Relaxed structures: C2/m CuAl(001) on Fm-3m K2Te(111)

5 cells of CuAl(001) on 4 of K2Te(111), with [150] along [10-1]; the film is strained by −1.9% and −3.6% in the plane and +2.6% along its normal. The learned potential PET-MAD placed the film on the substrate, for up to three pairs of terminations. DFT then relaxed up to 6 Å on each side of the interface, with the rest of the substrate held and the rest of the film rigid, and the same atoms of each slab alone.

The strained slab of C2/m CuAl(001) alone (75 Al and 75 Cu atoms), relaxed in r2SCAN+rVV10:
150
Lattice="11.4991 0 0 -5.7496 9.9585 0 0 0 28.8" pbc="T T F"
Al 3.578 1.47 6.533
Cu 1.153 1.683 6.531
Al 7.028 3.461 6.532
Cu 4.603 3.674 6.531
Al -1.022 5.453 6.533
Cu 8.053 5.666 6.531
Al 2.428 7.445 6.533
Cu 0.003 7.658 6.531
Al 5.878 9.437 6.533
Cu 3.453 9.649 6.531
Al 10.241 1.876 6.642
Al 2.191 3.868 6.643
Al 5.641 5.859 6.643
Al -2.408 7.851 6.643
Al 1.041 9.843 6.643
Cu 5.656 1.849 7.723
Cu 9.106 3.841 7.723
Cu 1.056 5.832 7.723
Cu 4.506 7.824 7.723
Cu -3.543 9.816 7.723
Cu 8.148 1.519 7.78
Cu 0.098 3.511 7.78
Cu 3.548 5.503 7.78
Cu 6.998 7.495 7.779
Cu -1.052 9.486 7.78
Al 1.111 1.748 9.093
Al 4.561 3.74 9.093
Al 8.01 5.732 9.093
Al -0.039 7.723 9.093
Al 3.411 9.715 9.093
Al 3.801 1.074 9.335
Al 7.25 3.065 9.335
Al -0.799 5.057 9.335
Al 2.651 7.049 9.335
Al 6.101 9.04 9.335
Al 6.488 0.397 9.559
Al 9.938 2.389 9.559
Al 1.889 4.381 9.559
Al 5.338 6.372 9.56
Al -2.711 8.364 9.559
Cu 10.943 0.645 10.848
Cu 2.894 2.636 10.848
Cu 6.344 4.628 10.848
Cu -1.706 6.62 10.848
Cu 1.744 8.612 10.848
Cu 1.965 0.272 10.895
Cu 5.415 2.263 10.895
Cu 8.864 4.255 10.895
Cu 0.815 6.247 10.895
Cu 4.265 8.239 10.895
Al 8.895 0.216 12.198
Cu 6.464 0.443 12.213
Al 4.032 0.672 12.228
Al 0.845 2.208 12.198
Cu 9.914 2.434 12.213
Al 7.482 2.663 12.228
Al 4.295 4.199 12.198
Cu 1.865 4.426 12.213
Al -0.568 4.655 12.228
Al 7.745 6.191 12.198
Cu 5.314 6.418 12.213
Al 2.882 6.647 12.228
Al -0.305 8.183 12.198
Cu -2.735 8.41 12.213
Al 6.332 8.639 12.228
Cu 10.967 0.616 13.528
Cu 2.918 2.607 13.528
Cu 6.368 4.599 13.528
Cu -1.682 6.591 13.528
Cu 1.768 8.582 13.528
Cu 1.979 0.238 13.586
Cu 5.428 2.23 13.586
Cu 8.878 4.221 13.586
Cu 0.829 6.213 13.586
Cu 4.278 8.205 13.586
Al 6.44 0.495 14.879
Al 9.89 2.487 14.879
Al 1.84 4.478 14.879
Al 5.29 6.47 14.879
Al -2.759 8.462 14.879
Al 1.079 1.802 15.092
Al 4.528 3.794 15.092
Al 7.978 5.786 15.092
Al -0.071 7.777 15.092
Al 3.378 9.769 15.092
Al 3.766 1.119 15.307
Al 7.215 3.11 15.307
Al -0.834 5.102 15.307
Al 2.616 7.094 15.307
Al 6.065 9.085 15.307
Cu 8.229 1.376 16.598
Cu 0.18 3.367 16.598
Cu 3.63 5.359 16.598
Cu 7.079 7.351 16.598
Cu -0.97 9.342 16.598
Cu 10.74 0.997 16.657
Cu 2.691 2.989 16.657
Cu 6.141 4.981 16.657
Cu -1.909 6.972 16.657
Cu 1.541 8.964 16.657
Al 6.167 0.958 17.944
Cu 3.743 1.169 17.945
Al 9.617 2.949 17.944
Cu 7.193 3.161 17.945
Al 1.568 4.941 17.944
Cu -0.856 5.152 17.945
Al 5.017 6.933 17.944
Cu 2.593 7.144 17.945
Al -3.032 8.924 17.944
Cu 6.043 9.136 17.945
Al 1.318 1.388 17.978
Al 4.768 3.379 17.978
Al 8.217 5.371 17.978
Al 0.168 7.363 17.978
Al 3.618 9.354 17.978
Cu 10.749 0.987 19.256
Cu 8.235 1.356 19.262
Cu 2.699 2.979 19.256
Cu 0.186 3.348 19.262
Cu 6.149 4.97 19.256
Cu 3.635 5.34 19.262
Cu -1.9 6.962 19.256
Cu 7.085 7.331 19.262
Cu 1.549 8.954 19.256
Cu -0.964 9.323 19.262
Al 3.697 1.24 20.625
Al 7.147 3.232 20.625
Al -0.903 5.224 20.625
Al 2.547 7.216 20.625
Al 5.997 9.207 20.625
Al 6.468 0.43 20.922
Al 9.918 2.422 20.922
Al 1.868 4.414 20.922
Al 5.318 6.406 20.922
Al -2.731 8.397 20.922
Al 1.055 1.835 20.994
Al 4.505 3.827 20.994
Al 7.955 5.818 20.994
Al -0.095 7.81 20.994
Al 3.355 9.802 20.994
Cu 2.06 0.095 22.221
Cu 5.51 2.087 22.221
Cu 8.96 4.078 22.221
Cu 0.91 6.07 22.221
Cu 4.36 8.062 22.221
Cu 8.036 1.697 22.256
Cu -0.014 3.689 22.256
Cu 3.436 5.681 22.256
Cu 6.886 7.672 22.256
Cu -1.164 9.664 22.256
